Relaxed point defects in V3GeN (Cmcm)

Each is one defect in a periodic cell, named by the atoms that it adds and removes. Nearby atoms may have rearranged, and its site needn't be the most stable one. Unless it was free, the lattice is the bulk crystal's, which may come from another functional.

One N vacancy (Ge16N15V48), relaxed in PBEsol:
79
Lattice="5.9845 0 -7.7068 -5.9845 0 -7.7068 0 9.9962 0" pbc="T T T"
V 0 3.733 -15.053
V 0 0.218 -13.689
Ge -1.46 2.392 -13.494
Ge 1.46 2.392 -13.494
Ge 0 7.469 -13.51
V 0 3.773 -11.929
V -1.509 8.702 -11.897
V 1.509 8.702 -11.897
N 0 9.97 -11.657
N -1.5 5.023 -11.582
N 1.5 5.023 -11.582
V -1.475 1.23 -11.258
V 1.475 1.23 -11.258
V -3.011 6.258 -11.19
V 0 6.285 -11.22
V 3.011 6.258 -11.19
Ge -2.929 2.569 -9.659
Ge 0 2.584 -9.669
Ge 2.929 2.569 -9.659
V 0 9.646 -9.675
V -4.481 4.564 -9.621
V 4.481 4.564 -9.621
V -1.487 4.693 -9.64
V 1.487 4.693 -9.64
Ge -1.499 7.569 -9.621
Ge 1.499 7.569 -9.621
V -2.983 9.646 -9.629
V 2.983 9.646 -9.629
V -4.427 1.312 -8.084
V -1.473 1.258 -8.056
V 1.473 1.258 -8.056
V 4.427 1.312 -8.084
V -3.006 6.269 -8.051
V 3.006 6.269 -8.051
V 0 6.263 -8.031
N -2.988 0 -7.707
N 0 0 -7.707
N 2.988 0 -7.707
N -4.494 4.998 -7.707
N -1.503 4.998 -7.707
N 1.503 4.998 -7.707
N 4.494 4.998 -7.707
V -3.006 3.728 -7.362
V 0 3.734 -7.382
V 3.006 3.728 -7.362
V -1.473 8.738 -7.357
V 1.473 8.738 -7.357
V -4.427 8.684 -7.33
V 4.427 8.684 -7.33
V -2.983 0.35 -5.785
V 2.983 0.35 -5.785
Ge -1.499 2.428 -5.793
Ge 1.499 2.428 -5.793
V -1.487 5.304 -5.773
V 1.487 5.304 -5.773
V -4.481 5.432 -5.793
V 4.481 5.432 -5.793
Ge -2.929 7.427 -5.755
Ge 2.929 7.427 -5.755
V 0 0.35 -5.738
Ge 0 7.412 -5.745
V -3.011 3.738 -4.224
V 0 3.711 -4.194
V 3.011 3.738 -4.224
V -1.475 8.766 -4.155
V 1.475 8.766 -4.155
N -2.992 0 -3.853
N 2.992 0 -3.853
N 0 0.026 -3.756
N -1.5 4.973 -3.832
N 1.5 4.973 -3.832
V -1.509 1.294 -3.517
V 1.509 1.294 -3.517
V 0 6.223 -3.484
Ge 0 2.527 -1.904
Ge -1.46 7.604 -1.92
Ge 1.46 7.604 -1.92
V 0 9.778 -1.725
V 0 6.263 -0.36
